Relaxed structures from a DFT study of an ordered monolayer of the alkyne C8H6 (Si-H* + R-C≡CH → Si-CH=CHR*, R = phenyl) on Si(100)-(2×1), with one H on each dimer atom; 3.38 molecules per nm², 2 per cell

They can include metastable forms, forms that only their symmetry keeps from distorting, and reference structures, such as a clean host or a free molecule. Many lattices were held, and may come from another functional. Learned potentials proposed many of the starting structures, and made any amorphous part.

A slab (16 C, 24 H and 28 Si atoms), relaxed in rev-vdW-DF2 with the first 16 atoms held:
68
Lattice="8.1537 -2.7179 0 5.4358 5.4358 0 0 0 36" pbc="T T F"
H 4.632 -0.804 1
H 0.806 0.806 1.006
H 6.239 0.804 1
H 1.912 1.912 1.006
H 7.35 1.914 1
H 3.523 3.524 1.006
H 8.957 3.522 1
H 4.63 4.63 1.006
Si 0 0 1.928
Si 5.436 0 1.928
Si 2.718 2.718 1.928
Si 8.154 2.718 1.928
Si 6.795 -1.359 3.287
Si 4.077 1.359 3.287
Si 9.513 1.359 3.287
Si 6.795 4.077 3.287
Si 2.74 -0.024 4.651
Si 8.13 0.024 4.653
Si 5.459 2.694 4.651
Si 10.848 2.742 4.653
Si 1.36 1.358 5.935
Si 4.078 4.076 5.935
Si 6.792 1.359 6.099
Si 9.51 4.076 6.098
Si 2.721 2.715 7.259
Si 5.439 5.433 7.26
Si 5.436 -0.005 7.505
Si 8.154 2.713 7.505
Si 6.87 -1.437 8.753
Si 9.588 1.281 8.754
Si 4.011 1.436 8.76
Si 6.729 4.154 8.76
Si 8.638 -0.499 10.003
Si 2.209 0.524 9.976
Si 11.355 2.22 10.003
Si 4.926 3.242 9.976
H 6.044 0.047 11.325
H 8.762 2.767 11.323
H 2.583 0.154 11.388
H 5.3 2.872 11.388
C 8.109 -0.1 11.751
C 10.826 2.617 11.75
C 6.819 0.098 12.105
C 9.536 2.816 12.104
H 8.893 -0.019 12.517
H 11.609 2.697 12.517
H 4.349 0.915 12.67
H 7.065 3.631 12.669
C 6.3 0.4 13.441
C 9.017 3.117 13.44
C 4.969 0.839 13.568
C 7.685 3.555 13.567
H 8.106 -0.083 14.543
H 10.823 2.636 14.542
C 7.074 0.271 14.61
C 9.791 2.989 14.61
C 4.437 1.174 14.811
C 7.153 3.89 14.81
H 3.399 1.51 14.885
H 6.114 4.224 14.884
C 6.539 0.594 15.853
C 9.255 3.311 15.852
C 5.221 1.054 15.959
C 7.937 3.77 15.958
H 7.156 0.494 16.749
H 9.872 3.212 16.749
H 4.806 1.306 16.938
H 7.521 4.022 16.937

A slab (16 C, 24 H and 28 Si atoms), relaxed in rev-vdW-DF2 with the first 16 atoms held:
68
Lattice="5.4358 -5.4358 0 5.4358 5.4358 0 0 0 36" pbc="T T F"
H 3.521 -1.914 1
H 4.632 -0.804 1
H 0.806 0.806 1.006
H 6.239 0.804 1
H 1.912 1.912 1.006
H 7.35 1.914 1
H 3.524 3.523 1.006
H 4.63 4.63 1.006
Si 2.718 -2.718 1.928
Si 0 0 1.928
Si 5.436 0 1.928
Si 2.718 2.718 1.928
Si 4.077 -4.077 3.287
Si 1.359 -1.359 3.287
Si 6.795 -1.359 3.287
Si 4.077 1.359 3.287
Si 5.411 -2.694 4.66
Si 2.742 -0.023 4.659
Si 8.129 0.024 4.66
Si 5.46 2.695 4.659
Si 1.359 1.358 5.947
Si 4.077 4.076 5.947
Si 4.077 -1.356 6.113
Si 6.795 1.361 6.113
Si 0.002 -0.002 7.278
Si 2.719 2.715 7.277
Si 2.723 -2.719 7.525
Si 5.441 -0.001 7.525
Si 4.161 -4.15 8.779
Si 6.878 -1.433 8.78
Si 3.997 1.427 8.782
Si 6.715 4.144 8.783
Si 5.94 -3.201 10.037
Si 8.656 -0.481 10.037
Si 2.193 0.51 10.006
Si 4.909 3.228 10.008
H 5.363 -0.616 11.349
H 8.091 2.109 11.343
H 2.568 0.129 11.414
H 5.284 2.846 11.415
C 5.531 -2.676 11.784
C 8.242 0.048 11.78
C 5.317 -1.387 12.132
C 8.034 1.338 12.127
H 8.155 -0.734 12.548
H 5.456 -3.459 12.551
H 1.773 -1.625 12.666
H 4.488 1.082 12.679
C 4.999 -0.865 13.463
C 7.712 1.864 13.456
C 4.554 0.465 13.579
C 7.27 3.195 13.568
H 5.477 -2.665 14.577
C 5.116 -1.634 14.636
H 8.181 0.064 14.573
C 7.824 1.096 14.63
C 4.198 0.999 14.816
C 6.912 3.732 14.802
H 1.138 -0.666 14.866
H 3.857 2.036 14.882
C 4.773 -1.097 15.872
C 7.48 1.637 15.864
C 4.305 0.219 15.967
C 7.015 2.954 15.956
H 4.864 -1.71 16.772
H 7.566 1.025 16.765
H 4.037 0.636 16.941
H 6.745 3.373 16.928

A slab (16 C, 24 H and 28 Si atoms), relaxed in rev-vdW-DF2 with the first 16 atoms held:
68
Lattice="8.1537 -2.7179 0 5.4358 5.4358 0 0 0 36" pbc="T T F"
H 4.632 -0.804 1
H 0.806 0.806 1.006
H 6.239 0.804 1
H 1.912 1.912 1.006
H 7.35 1.914 1
H 3.523 3.524 1.006
H 8.957 3.522 1
H 4.63 4.63 1.006
Si 0 0 1.928
Si 5.436 0 1.928
Si 2.718 2.718 1.928
Si 8.154 2.718 1.928
Si 6.795 -1.359 3.287
Si 4.077 1.359 3.287
Si 9.513 1.359 3.287
Si 6.795 4.077 3.287
Si 2.741 -0.022 4.651
Si 8.128 0.025 4.653
Si 5.458 2.693 4.652
Si 10.849 2.741 4.653
Si 9.511 -1.358 5.933
Si 4.076 4.073 5.937
Si 4.076 -1.359 6.096
Si 6.794 1.362 6.102
Si 10.863 0.003 7.261
Si 5.445 5.427 7.257
Si 5.438 -0.006 7.503
Si 8.158 2.72 7.51
Si 6.882 -1.438 8.742
Si 3.991 1.424 8.744
Si 9.593 1.298 8.77
Si 6.721 4.145 8.771
Si 8.639 -0.478 10.009
Si 2.197 0.522 9.987
Si 11.395 2.228 10.009
Si 4.917 3.205 9.97
H 8.105 2.094 11.326
H 2.613 0.163 11.394
H 5.284 2.784 11.367
C 8.08 0.023 11.72
C 10.973 2.766 11.747
H 10.423 3.715 11.851
C 7.892 1.314 12.073
H 7.852 -0.775 12.441
H 7.249 3.845 12.567
H 11.803 1.1 12.742
C 11.272 2.055 12.857
C 7.41 1.84 13.353
C 7.102 3.211 13.445
H 4.752 -1.044 13.876
C 10.938 2.387 14.243
H 7.48 -0.024 14.463
C 7.235 1.041 14.498
C 10.375 3.619 14.627
C 6.611 3.763 14.626
H 6.362 4.827 14.669
H 3.472 3.186 14.957
C 11.178 1.424 15.242
C 6.758 1.595 15.682
C 6.437 2.955 15.752
C 10.052 3.868 15.957
H 4.171 -0.608 16.232
H 6.637 0.959 16.563
C 10.853 1.674 16.574
H 6.057 3.384 16.681
C 10.286 2.897 16.937
H 11.041 0.91 17.333
H 10.021 3.095 17.978
